Relaxed structures from a DFT study of interstitial H in amorphous Ga-Zn oxide (Ga:Zn = 1:5)

They can include metastable forms and reference structures, such as a clean host or a free molecule. Learned potentials proposed many of the starting structures, and made any amorphous part.

A periodic cell (Ga12HO78Zn60, charge +1), relaxed in r2SCAN:
151
Lattice="12.4148 0 0 0 12.4148 0 0 0 12.4148" pbc="T T T"
Zn 10.978 8.347 0.212
Ga 0.379 11.474 0.213
H 1.019 7.936 0.534
Zn 9.067 5.99 0.744
Zn 10.664 1.415 0.917
O 1.641 4.748 0.953
O 9.358 7.859 1.061
O 4.599 5.268 1.217
O 0.304 7.905 1.189
Zn 5.39 0.296 1.28
O 10.992 5.105 1.332
Zn 7.487 9.534 1.293
O 3.527 0.608 1.406
O 5.94 8.249 1.404
O 9.725 12.178 1.56
Zn 6.759 3.342 1.671
O 7.578 5.173 1.676
Zn 0.443 5.995 1.854
O 6.302 11.078 1.913
O 6.807 1.456 1.965
Zn 6.009 6.402 2.018
O 0.631 11.245 2.05
Ga 3.045 4.989 2.151
Zn 7.856 12.181 2.527
Zn 0.5 9.395 2.575
Zn 2.743 11.74 2.552
O 11.343 2.114 2.666
Ga 11.149 3.971 2.851
O 2.337 6.51 2.932
Zn 5.239 9.712 2.859
Zn 9.329 8.222 2.952
Zn 0.224 0.623 3.09
O 8.528 10.086 3.098
O 3.411 10.112 3.242
Zn 10.298 11.049 3.183
O 3.599 3.704 3.365
O 11.008 9.202 3.395
O 0.169 4.863 3.578
Zn 8.217 4.897 3.555
O 1.973 0.676 3.788
O 6.694 3.674 3.791
O 5.245 6.089 3.901
Zn 6.662 1.7 4.011
O 8.431 6.812 3.967
O 9.777 3.886 4.051
Ga 3.102 2.042 4.174
O 8.327 0.709 4.25
Zn 10.114 1.505 4.262
O 0.969 8.645 4.316
O 11.327 12.223 4.33
Zn 0.854 6.638 4.431
Ga 5.08 4.241 4.457
Zn 3.523 6.827 4.465
O 6.152 9.015 4.504
O 4.827 1.602 4.62
Zn 6.636 7.154 4.815
Zn 2.558 9.665 4.868
Zn 7.851 9.918 4.927
Ga 11.677 8.852 5.095
Zn 0.898 4.119 5.239
O 11.487 7.052 5.42
O 2.202 2.808 5.61
Zn 9.498 6.956 5.588
O 2.145 5.775 5.683
O 3.546 8.218 5.838
Zn 0.107 11.707 5.821
Zn 10.343 3.897 5.974
Zn 5.074 9.353 6.082
O 10.068 2.022 6.22
O 4.772 4.243 6.242
O 8.93 8.701 6.225
Zn 8.425 0.68 6.343
O 1.734 10.588 6.389
O 7.925 11.129 6.433
Zn 5.013 1.071 6.46
O 11.536 10.013 6.498
O 5.02 11.318 6.498
O 6.839 6.558 6.643
O 12.118 4.217 6.745
O 9.668 5.49 6.827
Zn 2.965 4.317 6.929
O 6.808 1.504 6.998
O 0.27 0.662 7.122
Zn 2.548 7.112 7.134
Zn 1.778 1.792 7.248
Zn 11.787 6.128 7.162
Zn 9.694 10.323 7.236
Zn 3.195 11.37 7.317
Zn 5.396 5.578 7.521
O 3.431 0.868 7.562
Ga 11.06 1.261 7.627
Zn 8.061 5.256 7.603
Zn 7.651 8.095 7.6
Ga 6.499 11.127 7.605
Zn 0.708 9.487 7.66
O 0.788 7.493 7.841
O 6.081 9.239 7.818
O 9.816 12.342 7.787
O 3.72 6.09 8.267
O 1.944 3.467 8.383
Zn 6.696 2.624 8.524
Zn 0.03 3.929 8.794
O 6.75 4.641 8.752
O 11.621 5.765 9.132
O 11.409 2.186 9.233
O 9.573 9.944 9.244
O 3.66 10.888 9.207
O 8.308 7.302 9.302
O 6.923 11.695 9.28
Zn 4.009 0.406 9.445
Zn 4.927 9.359 9.392
Zn 8.827 11.875 9.377
O 5.031 2.111 9.524
O 0.65 9.375 9.616
Zn 3.297 2.95 9.668
Ga 0.324 7.288 9.717
Zn 9.981 6.427 9.955
O 7.932 2.254 10.098
Zn 3.538 6.619 10.088
Zn 7.144 6.01 10.2
Zn 11.235 9.75 10.157
Zn 8.201 9.052 10.314
Zn 9.852 1.862 10.384
O 2.421 1.325 10.512
Zn 2.382 9.927 10.454
O 3.717 8.464 10.699
Zn 0.534 1.714 10.752
O 1.614 6.519 10.796
O 11.194 7.782 10.778
O 6.325 9.202 10.763
O 9.798 0.028 10.909
Zn 6.22 1.688 11.024
O 0.334 3.745 11.002
O 3.427 4.396 11.005
O 5.495 6.288 11.11
Zn 6.475 11.093 11.166
O 8.848 5.441 11.266
Zn 8.176 3.643 11.456
Ga 1.715 4.834 11.543
O 5.346 0.108 11.669
Ga 4.986 4.713 11.937
O 1.981 11.081 11.904
Zn 3.066 0.333 12.03
Zn 5.239 8.123 11.992
O 6.28 3.414 12.122
Zn 11.265 4.08 12.127
O 8.255 10.273 12.059
O 9.871 2.787 12.187
O 11.318 10.324 12.164
O 12.263 0.797 12.338
Ga 9.71 11.337 12.318

A periodic cell (Ga12HO78Zn60, charge +1), relaxed in HSE06:
151
Lattice="12.4148 0 0 0 12.4148 0 0 0 12.4148" pbc="T T T"
Zn 11.016 8.336 0.206
Ga 0.373 11.472 0.216
H 1.058 7.933 0.56
Zn 9.072 5.98 0.731
Zn 10.658 1.408 0.918
O 1.662 4.746 0.947
O 9.412 7.827 1.061
O 4.611 5.258 1.221
O 0.33 7.899 1.194
Zn 5.39 0.311 1.287
O 11.012 5.084 1.326
Zn 7.458 9.573 1.313
O 3.527 0.609 1.406
O 5.932 8.264 1.405
O 9.717 12.17 1.554
Zn 6.734 3.362 1.674
O 7.582 5.182 1.676
Zn 0.452 5.977 1.845
O 6.296 11.1 1.949
O 6.803 1.478 1.969
Zn 6.011 6.415 2.01
O 0.623 11.243 2.047
Ga 3.055 4.989 2.149
Zn 7.856 12.213 2.525
Zn 0.502 9.394 2.579
Zn 2.738 11.757 2.562
O 11.336 2.115 2.664
Ga 11.154 3.968 2.849
O 2.339 6.501 2.928
Zn 9.338 8.22 2.935
Zn 5.226 9.729 2.879
Zn 0.22 0.625 3.091
O 8.53 10.072 3.096
Zn 10.296 11.044 3.178
O 3.398 10.126 3.253
O 3.611 3.711 3.366
O 11.013 9.206 3.4
Zn 8.225 4.902 3.547
O 0.167 4.865 3.576
O 1.968 0.706 3.774
O 6.688 3.693 3.793
O 5.244 6.108 3.897
Zn 6.656 1.722 4.01
O 9.786 3.899 4.045
O 8.435 6.816 3.969
Ga 3.112 2.051 4.173
O 8.321 0.719 4.252
Zn 10.115 1.495 4.271
O 0.964 8.64 4.317
O 11.327 12.22 4.328
Zn 0.85 6.636 4.433
Ga 5.082 4.271 4.451
Zn 3.517 6.835 4.461
O 6.149 9.02 4.514
O 4.821 1.572 4.608
Zn 6.645 7.162 4.81
Zn 2.545 9.662 4.876
Zn 7.852 9.914 4.927
Ga 11.676 8.849 5.091
Zn 0.9 4.122 5.237
O 11.485 7.057 5.422
O 2.208 2.815 5.602
Zn 9.5 6.955 5.589
O 2.142 5.776 5.679
O 3.541 8.223 5.837
Zn 0.092 11.707 5.838
Zn 10.343 3.898 5.969
Zn 5.079 9.339 6.096
O 10.065 2.026 6.224
O 4.77 4.254 6.228
O 8.926 8.697 6.228
Zn 8.418 0.68 6.346
Zn 5.015 1.046 6.445
O 1.729 10.589 6.397
O 7.926 11.124 6.437
O 11.533 10.006 6.492
O 5.021 11.305 6.515
O 6.83 6.562 6.641
O 12.118 4.217 6.739
O 9.665 5.487 6.825
Zn 2.965 4.312 6.917
O 6.802 1.508 6.991
O 0.261 0.677 7.116
Zn 2.548 7.104 7.13
Zn 1.781 1.793 7.235
Zn 11.786 6.123 7.162
Zn 9.693 10.317 7.237
Zn 3.194 11.366 7.323
Zn 5.394 5.567 7.523
O 3.428 0.862 7.55
Ga 11.054 1.267 7.628
Zn 8.045 5.261 7.577
Zn 7.649 8.09 7.602
Ga 6.505 11.112 7.605
Zn 0.699 9.479 7.658
O 0.79 7.489 7.844
O 6.08 9.235 7.828
O 9.819 12.345 7.784
O 3.725 6.101 8.266
O 1.951 3.464 8.378
Zn 6.692 2.613 8.528
O 6.753 4.638 8.743
Zn 0.03 3.924 8.788
O 11.621 5.762 9.132
O 11.401 2.186 9.231
O 9.571 9.937 9.246
O 3.652 10.89 9.212
O 8.303 7.305 9.308
O 6.93 11.685 9.273
Zn 3.989 0.415 9.43
Zn 4.923 9.373 9.404
Zn 8.836 11.862 9.37
O 5.023 2.11 9.521
O 0.646 9.368 9.61
Zn 3.29 2.951 9.68
Ga 0.326 7.279 9.712
Zn 9.98 6.431 9.954
O 7.93 2.251 10.096
Zn 3.536 6.618 10.088
Zn 7.145 6 10.193
Zn 11.236 9.742 10.161
Zn 8.191 9.051 10.322
Zn 9.849 1.848 10.389
O 2.429 1.321 10.522
Zn 2.373 9.923 10.455
O 3.709 8.461 10.699
Zn 0.545 1.711 10.765
O 1.61 6.509 10.791
O 11.203 7.776 10.77
O 6.316 9.22 10.771
O 9.776 0.019 10.919
Zn 6.205 1.704 11.024
O 0.348 3.738 11.007
O 3.434 4.403 11.008
O 5.502 6.291 11.116
Zn 6.484 11.11 11.158
O 8.849 5.429 11.256
Zn 8.181 3.63 11.454
Ga 1.722 4.832 11.541
O 5.355 0.115 11.681
Ga 4.99 4.721 11.937
O 1.969 11.076 11.905
Zn 3.076 0.309 12.034
Zn 5.234 8.13 11.988
O 6.282 3.427 12.12
Zn 11.272 4.06 12.124
O 8.25 10.266 12.073
O 9.874 2.779 12.184
O 11.315 10.324 12.163
O 12.253 0.787 12.333
Ga 9.705 11.325 12.32

A periodic cell (Ga12HO78Zn60, charge +1), relaxed in r2SCAN:
151
Lattice="12.4148 0 0 0 12.4148 0 0 0 12.4148" pbc="T T T"
Zn 11.105 8.306 0.19
Ga 0.367 11.412 0.179
Zn 9.123 5.971 0.793
Zn 10.625 1.361 0.944
O 1.611 4.754 0.994
O 9.372 7.876 1.062
O 4.561 5.333 1.184
O 10.937 5.061 1.341
O 0.129 7.878 1.319
Zn 7.751 9.225 1.347
Zn 5.312 0.405 1.376
O 3.461 0.615 1.435
O 6.104 8.091 1.469
O 9.698 12.104 1.521
O 6.248 10.998 1.616
Zn 6.857 3.29 1.7
O 7.64 5.129 1.714
Zn 0.468 6.12 1.806
O 6.838 1.381 1.956
O 0.65 11.197 2.013
Zn 6.023 6.242 2.141
Ga 3.022 5.019 2.171
Zn 7.844 12.077 2.449
Zn 0.47 9.3 2.512
Zn 2.72 11.657 2.542
O 11.401 2.097 2.629
Zn 5.322 9.645 2.793
Ga 11.222 3.964 2.856
Zn 0.251 0.578 3.041
O 2.413 6.516 3.031
Zn 9.497 8.128 2.991
O 8.491 10.083 3.041
O 3.523 10.095 3.218
Zn 10.279 11.069 3.21
O 3.568 3.665 3.299
O 10.96 9.257 3.514
Zn 8.302 4.837 3.589
O 0.199 4.902 3.576
O 1.985 0.594 3.818
O 6.775 3.608 3.763
Zn 6.75 1.635 4.046
O 5.266 5.927 3.993
O 8.515 6.76 3.983
Ga 3.064 2.016 4.134
O 9.851 3.806 4.071
O 8.394 0.65 4.187
Zn 10.16 1.513 4.249
O 0.988 8.705 4.326
O 11.366 12.229 4.323
Ga 5.09 4.022 4.417
Zn 0.911 6.691 4.436
O 6.203 8.907 4.444
O 4.867 1.79 4.556
Zn 3.548 6.666 4.63
Zn 6.683 7.057 4.801
Zn 2.638 9.625 4.832
Zn 7.881 9.839 4.887
Ga 11.73 8.895 5.147
Zn 0.929 4.179 5.24
O 11.543 7.091 5.472
O 2.176 2.796 5.572
Zn 9.567 6.972 5.617
O 2.092 5.819 5.822
Zn 0.185 11.717 5.785
O 3.551 8.162 5.859
Zn 10.399 3.862 6.004
Zn 5.1 9.231 6.039
O 10.149 1.978 6.221
O 4.779 3.988 6.244
O 8.926 8.687 6.249
O 5.032 11.185 6.221
Zn 8.445 0.709 6.322
O 1.833 10.649 6.337
O 7.974 11.156 6.306
Zn 5.048 1.894 6.529
O 11.568 10.055 6.546
O 6.839 6.503 6.649
O 12.154 4.225 6.776
O 9.715 5.478 6.822
O 6.958 1.838 6.85
Zn 2.893 4.357 7.017
Zn 3.346 11.616 7.058
O 0.315 0.586 7.2
Zn 1.813 1.754 7.205
Zn 11.853 6.13 7.181
Zn 9.684 10.353 7.224
Zn 2.715 7.315 7.444
Ga 6.465 11.092 7.356
O 3.623 1.069 7.499
Zn 5.435 5.41 7.453
Ga 11.074 1.176 7.648
Zn 8.104 5.227 7.567
Zn 7.635 8.07 7.603
Zn 0.825 9.504 7.588
O 6.123 9.264 7.82
O 9.747 12.348 7.836
O 0.693 7.57 8.034
O 3.733 5.738 8.196
O 1.903 3.341 8.431
Zn 6.88 2.631 8.574
Zn 0.01 3.822 8.791
O 6.822 4.641 8.759
O 3.755 11.156 9.026
O 6.698 11.902 8.971
O 3.19 8.301 9.143
O 11.523 5.616 9.192
O 9.363 9.976 9.217
Zn 4.871 0.287 9.252
O 11.383 2.112 9.258
Zn 4.691 9.43 9.266
Zn 8.575 11.914 9.35
O 8.208 7.379 9.391
O 0.545 10.213 9.445
O 5.168 2.166 9.549
Zn 3.291 2.643 9.601
Ga 0.328 6.932 9.767
Zn 3.565 6.592 9.93
Zn 2.111 11.543 9.904
Zn 9.926 6.523 9.973
H 1.06 9.576 9.973
Zn 11.064 9.798 10.071
O 7.964 2.262 10.168
Zn 7.105 5.965 10.185
Zn 7.904 9.16 10.269
O 2.254 1.091 10.421
Zn 9.865 1.786 10.436
O 11.336 7.865 10.641
O 1.739 6.283 10.728
Zn 0.434 1.673 10.766
O 5.944 9.284 10.847
O 9.547 12.389 10.909
O 5.334 6.239 11.029
Zn 6.267 1.726 11.136
O 0.333 3.66 11.054
O 3.428 3.957 11.155
O 8.797 5.513 11.286
Zn 8.243 3.679 11.489
Ga 1.79 4.65 11.592
O 5.298 0.146 11.669
O 1.959 11.104 11.789
Zn 3.122 0.338 12.029
Ga 4.921 4.62 11.956
Zn 6.239 10.907 11.953
Zn 5.597 7.863 12.076
O 8.178 10.141 12.053
O 11.267 10.302 12.079
O 9.875 2.756 12.207
O 6.332 3.449 12.179
Zn 11.312 4.017 12.203
O 12.155 0.711 12.303
Ga 9.642 11.252 12.284

A periodic cell (Ga12HO78Zn60, charge +1), relaxed in HSE06:
151
Lattice="12.4148 0 0 0 12.4148 0 0 0 12.4148" pbc="T T T"
Zn 11.111 8.307 0.191
Ga 0.365 11.41 0.179
Zn 9.121 5.969 0.787
Zn 10.623 1.356 0.945
O 1.623 4.756 0.993
O 9.376 7.871 1.062
O 4.565 5.323 1.186
O 10.94 5.055 1.338
O 0.139 7.876 1.31
Zn 5.322 0.398 1.379
O 3.471 0.612 1.439
Zn 7.745 9.229 1.353
O 6.097 8.093 1.468
O 9.695 12.096 1.516
O 6.259 10.993 1.63
Zn 6.84 3.296 1.701
O 7.641 5.129 1.714
Zn 0.477 6.117 1.804
O 6.838 1.387 1.967
O 0.646 11.193 2.006
Zn 6.021 6.243 2.139
Ga 3.027 5.022 2.17
Zn 0.485 9.29 2.508
Zn 2.716 11.665 2.545
Zn 7.851 12.084 2.453
O 11.401 2.103 2.622
Zn 5.313 9.644 2.802
Ga 11.224 3.965 2.851
Zn 0.252 0.582 3.039
O 2.413 6.512 3.029
Zn 9.497 8.128 2.987
O 8.5 10.071 3.048
O 3.514 10.099 3.222
Zn 10.29 11.06 3.201
O 3.569 3.673 3.3
O 10.967 9.251 3.512
Zn 8.31 4.835 3.58
O 0.193 4.909 3.573
O 1.986 0.615 3.803
O 6.769 3.621 3.76
Zn 6.756 1.652 4.038
O 5.268 5.931 3.995
O 8.52 6.757 3.99
Ga 3.066 2.026 4.129
O 9.86 3.811 4.066
O 8.393 0.653 4.191
Zn 10.163 1.508 4.254
O 0.983 8.698 4.325
O 11.37 12.23 4.313
Ga 5.088 4.027 4.414
Zn 0.911 6.69 4.444
O 4.865 1.8 4.544
O 6.205 8.904 4.45
Zn 3.545 6.661 4.632
Zn 6.691 7.055 4.801
Zn 2.631 9.614 4.836
Zn 7.881 9.834 4.892
Ga 11.729 8.892 5.139
Zn 0.934 4.179 5.234
O 11.542 7.099 5.483
O 2.179 2.797 5.565
Zn 9.57 6.967 5.625
O 2.09 5.812 5.814
Zn 0.174 11.721 5.793
O 3.551 8.161 5.862
Zn 10.405 3.864 5.999
Zn 5.109 9.216 6.049
O 10.152 1.981 6.223
O 4.776 3.992 6.236
O 5.038 11.169 6.222
Zn 8.442 0.714 6.326
O 8.923 8.682 6.253
O 1.824 10.648 6.334
O 7.976 11.154 6.309
Zn 5.048 1.899 6.51
O 11.562 10.052 6.533
O 6.827 6.508 6.653
O 12.158 4.227 6.771
O 9.709 5.469 6.824
O 6.954 1.843 6.855
Zn 2.889 4.363 7.015
Zn 3.35 11.6 7.046
O 0.309 0.6 7.194
Zn 1.821 1.759 7.199
Zn 11.864 6.129 7.181
Zn 9.68 10.352 7.223
Ga 6.469 11.082 7.352
O 3.629 1.056 7.482
Zn 8.084 5.23 7.539
Zn 5.431 5.397 7.459
Zn 2.733 7.329 7.46
Ga 11.073 1.182 7.648
Zn 7.635 8.069 7.609
Zn 0.805 9.517 7.59
O 6.127 9.265 7.827
O 9.748 12.356 7.836
O 0.705 7.578 8.041
O 3.73 5.742 8.194
O 1.908 3.338 8.429
Zn 6.874 2.633 8.581
Zn 0.009 3.816 8.783
O 6.824 4.642 8.755
O 3.745 11.159 9.02
O 6.69 11.907 8.955
Zn 4.861 0.3 9.187
O 11.531 5.622 9.188
O 3.212 8.295 9.165
O 9.359 9.977 9.217
O 11.381 2.112 9.257
Zn 4.695 9.445 9.279
Zn 8.573 11.911 9.339
O 8.207 7.38 9.398
O 0.54 10.217 9.448
O 5.158 2.166 9.548
Zn 3.28 2.649 9.624
Ga 0.329 6.934 9.764
Zn 3.559 6.577 9.935
Zn 2.113 11.543 9.914
Zn 9.929 6.522 9.976
H 1.051 9.584 9.975
Zn 11.06 9.794 10.076
O 7.963 2.26 10.165
Zn 7.108 5.961 10.182
Zn 7.903 9.157 10.279
O 2.258 1.089 10.435
Zn 9.863 1.775 10.438
O 11.338 7.861 10.638
O 1.729 6.285 10.733
Zn 0.443 1.679 10.781
O 5.941 9.29 10.861
O 9.519 12.386 10.916
O 5.341 6.238 11.041
Zn 6.259 1.723 11.124
O 0.34 3.661 11.064
O 3.429 3.983 11.153
O 8.8 5.5 11.281
Zn 8.242 3.667 11.49
Ga 1.788 4.657 11.596
O 5.309 0.148 11.694
O 1.955 11.102 11.794
Zn 3.143 0.319 12.034
Ga 4.925 4.623 11.958
Zn 6.241 10.906 11.966
Zn 5.567 7.871 12.08
O 8.182 10.136 12.058
O 11.262 10.305 12.075
O 9.876 2.749 12.203
O 6.328 3.448 12.178
Zn 11.306 4.009 12.201
O 12.146 0.7 12.297
Ga 9.639 11.25 12.281

A periodic cell (Ga12HO78Zn60, charge -1), relaxed in r2SCAN:
151
Lattice="12.4148 0 0 0 12.4148 0 0 0 12.4148" pbc="T T T"
Ga 0.342 11.453 0.222
Zn 11.03 8.28 0.267
Zn 9.051 6.038 0.758
Zn 10.615 1.447 0.871
O 1.615 4.783 0.975
O 9.269 7.945 1.037
Zn 5.356 0.307 1.283
O 10.933 5.124 1.32
O 4.625 5.17 1.259
O 0.132 7.92 1.327
Zn 7.499 9.492 1.293
O 3.485 0.598 1.432
O 5.946 8.235 1.429
Zn 6.826 3.361 1.599
O 9.696 12.201 1.557
O 7.581 5.183 1.696
Zn 0.485 6.157 1.769
O 6.797 1.483 1.926
O 6.293 11.114 1.938
Zn 5.99 6.394 1.994
O 0.6 11.241 2.063
Ga 3.035 4.987 2.163
Zn 0.442 9.334 2.534
Zn 7.843 12.171 2.528
O 11.343 2.139 2.613
Zn 2.7 11.72 2.565
Ga 11.185 4.012 2.82
Zn 5.247 9.709 2.84
Zn 9.369 8.242 2.944
O 2.4 6.523 2.955
Zn 0.196 0.634 3.057
O 8.513 10.116 3.079
Zn 10.287 11.085 3.203
O 3.441 10.141 3.286
O 3.594 3.686 3.374
O 10.957 9.266 3.501
O 0.205 4.873 3.559
Zn 8.23 4.89 3.562
O 1.935 0.677 3.803
O 6.707 3.669 3.813
Zn 6.612 1.704 3.924
O 5.251 6.087 3.903
O 8.465 6.809 3.945
O 9.801 3.853 4.022
O 8.297 0.754 4.244
Zn 10.085 1.579 4.221
Ga 3.084 2.035 4.173
O 0.963 8.672 4.338
O 11.298 12.287 4.342
Ga 5.086 4.257 4.439
Zn 0.87 6.657 4.387
Zn 3.547 6.855 4.488
O 6.165 9.007 4.487
O 4.811 1.533 4.595
Zn 6.66 7.146 4.797
Zn 2.554 9.668 4.883
Zn 7.868 9.896 4.917
Ga 11.682 8.853 5.14
Zn 0.913 4.141 5.23
O 11.514 7.046 5.424
O 2.205 2.81 5.613
Zn 9.51 6.938 5.581
O 2.157 5.776 5.678
Zn 0.101 11.718 5.816
O 3.558 8.235 5.865
Zn 10.344 3.89 5.959
Zn 5.106 9.368 6.075
O 9.987 2.026 6.229
O 4.793 4.145 6.222
O 8.981 8.708 6.179
Zn 8.428 0.645 6.294
Zn 4.926 0.994 6.413
O 1.73 10.6 6.411
O 7.955 11.107 6.426
O 11.549 10.035 6.536
O 4.996 11.311 6.493
O 6.838 6.557 6.61
O 12.124 4.178 6.736
O 9.701 5.473 6.79
Zn 2.991 4.325 6.938
O 0.219 0.696 7.096
Zn 2.567 7.092 7.146
O 6.722 1.03 7.246
Zn 1.749 1.796 7.241
Zn 11.767 6.101 7.162
Zn 9.698 10.328 7.243
Zn 3.201 11.319 7.373
Zn 5.481 5.466 7.507
Zn 7.648 8.124 7.534
O 3.376 0.84 7.563
Ga 11.018 1.287 7.628
Ga 6.514 11.305 7.605
Zn 0.719 9.476 7.68
Zn 8.151 5.387 7.776
O 0.801 7.48 7.839
O 6.146 9.315 7.75
O 9.778 12.367 7.822
O 3.761 6.003 8.207
O 1.94 3.46 8.378
Zn 6.666 2.572 8.452
O 6.776 4.503 8.673
Zn 0.044 3.925 8.802
O 8.443 7.047 8.977
O 11.653 5.738 9.139
O 11.391 2.2 9.229
O 9.672 9.965 9.245
O 3.763 10.889 9.233
Zn 5.082 9.313 9.36
O 6.967 11.363 9.433
Zn 8.809 11.933 9.414
Zn 3.999 0.407 9.458
O 5.014 2.1 9.47
O 0.703 9.354 9.631
Zn 3.277 2.922 9.658
Ga 0.374 7.26 9.726
O 7.937 2.234 10.04
Zn 10.01 6.442 9.953
Zn 3.621 6.598 10.029
Zn 8.193 9.325 10.198
Zn 11.301 9.713 10.216
Zn 7.091 6.525 10.315
Zn 9.852 1.895 10.402
O 2.39 1.295 10.492
O 3.761 8.464 10.539
O 6.591 8.475 10.493
Zn 2.454 9.919 10.476
O 1.71 6.409 10.671
Zn 0.529 1.707 10.784
O 11.24 7.754 10.787
O 9.768 0.065 10.95
Zn 6.219 1.772 10.998
O 0.326 3.725 11.036
O 3.401 4.18 11.133
O 5.355 6.238 11.105
Zn 8.132 3.799 11.192
O 8.764 5.593 11.267
Zn 6.239 11.071 11.325
Ga 1.731 4.803 11.56
O 5.261 0.29 11.666
Ga 4.968 4.674 11.943
O 1.936 11.108 11.866
Zn 3.063 0.336 12.034
Zn 5.231 8.347 11.968
O 8.104 10.363 12.035
O 9.825 2.848 12.15
O 6.343 3.46 12.069
Zn 11.259 4.095 12.148
H 5.116 10.109 12.051
O 11.251 10.338 12.169
Ga 9.638 11.334 12.326
O 12.237 0.792 12.352

A periodic cell (Ga12HO78Zn60, charge -1), relaxed in HSE06:
151
Lattice="12.4148 0 0 0 12.4148 0 0 0 12.4148" pbc="T T T"
Ga 0.344 11.452 0.226
Zn 11.05 8.275 0.262
Zn 9.055 6.034 0.751
Zn 10.617 1.446 0.877
O 1.629 4.786 0.968
O 9.294 7.931 1.031
Zn 5.359 0.319 1.296
O 10.942 5.111 1.318
O 4.626 5.174 1.253
O 0.149 7.914 1.32
Zn 7.479 9.522 1.306
O 3.489 0.599 1.438
O 5.94 8.247 1.431
Zn 6.803 3.374 1.606
O 9.695 12.198 1.552
O 7.583 5.191 1.694
Zn 0.493 6.149 1.767
O 6.8 1.494 1.935
Zn 5.987 6.402 1.987
O 6.292 11.125 1.96
O 0.595 11.238 2.061
Ga 3.04 4.989 2.158
Zn 0.454 9.324 2.529
Zn 7.848 12.188 2.528
O 11.341 2.146 2.615
Zn 2.696 11.732 2.574
Ga 11.186 4.013 2.821
Zn 9.371 8.243 2.93
Zn 5.237 9.721 2.856
O 2.4 6.513 2.957
Zn 0.196 0.636 3.062
O 8.518 10.113 3.08
Zn 10.296 11.079 3.194
O 3.431 10.152 3.296
O 3.604 3.689 3.363
O 10.96 9.262 3.495
O 0.199 4.881 3.556
Zn 8.236 4.893 3.554
O 1.935 0.703 3.791
O 6.7 3.682 3.804
Zn 6.612 1.72 3.925
O 5.252 6.097 3.897
O 8.468 6.812 3.945
O 9.806 3.86 4.019
O 8.292 0.757 4.25
Zn 10.085 1.573 4.23
Ga 3.092 2.045 4.17
O 0.958 8.669 4.336
O 11.299 12.286 4.338
Ga 5.085 4.271 4.427
Zn 0.867 6.658 4.394
Zn 3.545 6.851 4.488
O 6.166 9.008 4.495
O 4.809 1.528 4.593
Zn 6.666 7.148 4.794
Zn 2.544 9.661 4.889
Zn 7.87 9.89 4.918
Ga 11.68 8.851 5.13
Zn 0.912 4.146 5.227
O 11.511 7.054 5.427
O 2.205 2.817 5.6
Zn 9.511 6.936 5.581
O 2.151 5.778 5.677
Zn 0.086 11.717 5.834
O 3.555 8.236 5.862
Zn 10.336 3.892 5.961
Zn 5.115 9.348 6.089
O 9.984 2.029 6.231
O 4.781 4.157 6.199
O 8.976 8.702 6.18
Zn 8.426 0.635 6.298
Zn 4.927 0.96 6.401
O 1.724 10.597 6.417
O 7.958 11.096 6.433
O 11.545 10.026 6.524
O 4.997 11.292 6.505
O 6.827 6.563 6.608
O 12.121 4.179 6.728
O 9.697 5.472 6.789
Zn 2.988 4.326 6.931
O 0.211 0.708 7.092
Zn 2.57 7.086 7.143
O 6.718 1.006 7.247
Zn 1.752 1.798 7.223
Zn 11.762 6.096 7.162
Zn 9.699 10.315 7.245
Zn 3.2 11.31 7.375
O 3.369 0.829 7.548
Zn 5.481 5.447 7.501
Zn 7.643 8.119 7.533
Ga 11.014 1.294 7.627
Ga 6.52 11.294 7.605
Zn 0.708 9.467 7.676
Zn 8.139 5.404 7.771
O 0.803 7.478 7.842
O 6.145 9.312 7.764
O 9.784 12.369 7.815
O 3.765 6.008 8.205
O 1.944 3.453 8.372
Zn 6.668 2.55 8.455
O 6.777 4.474 8.633
Zn 0.043 3.919 8.793
O 8.436 7.044 8.979
O 11.655 5.736 9.139
O 11.38 2.207 9.222
O 9.671 9.958 9.247
O 3.756 10.887 9.236
Zn 3.974 0.41 9.439
Zn 5.083 9.323 9.378
O 6.98 11.346 9.432
Zn 8.825 11.924 9.406
O 5.006 2.09 9.465
O 0.699 9.351 9.624
Zn 3.272 2.919 9.668
Ga 0.375 7.252 9.721
Zn 10.009 6.448 9.946
O 7.936 2.231 10.047
Zn 3.626 6.598 10.03
Zn 8.178 9.359 10.216
Zn 11.302 9.707 10.22
Zn 7.104 6.547 10.342
Zn 9.85 1.888 10.405
O 2.399 1.289 10.504
O 3.759 8.462 10.548
O 6.591 8.481 10.513
Zn 2.446 9.914 10.479
O 1.708 6.404 10.666
Zn 0.545 1.71 10.807
O 11.248 7.749 10.779
O 9.769 0.059 10.947
Zn 6.201 1.789 10.996
O 0.337 3.721 11.044
O 3.403 4.185 11.133
O 5.36 6.229 11.094
Zn 8.132 3.788 11.207
O 8.769 5.584 11.263
Zn 6.25 11.096 11.331
Ga 1.737 4.805 11.557
O 5.271 0.301 11.685
Ga 4.968 4.68 11.94
O 1.933 11.105 11.871
Zn 3.084 0.314 12.04
Zn 5.22 8.366 11.975
H 5.1 10.136 12.037
O 8.108 10.377 12.049
O 9.832 2.843 12.147
O 6.337 3.467 12.076
Zn 11.264 4.086 12.148
O 11.254 10.342 12.168
Ga 9.646 11.336 12.324
O 12.234 0.784 12.354
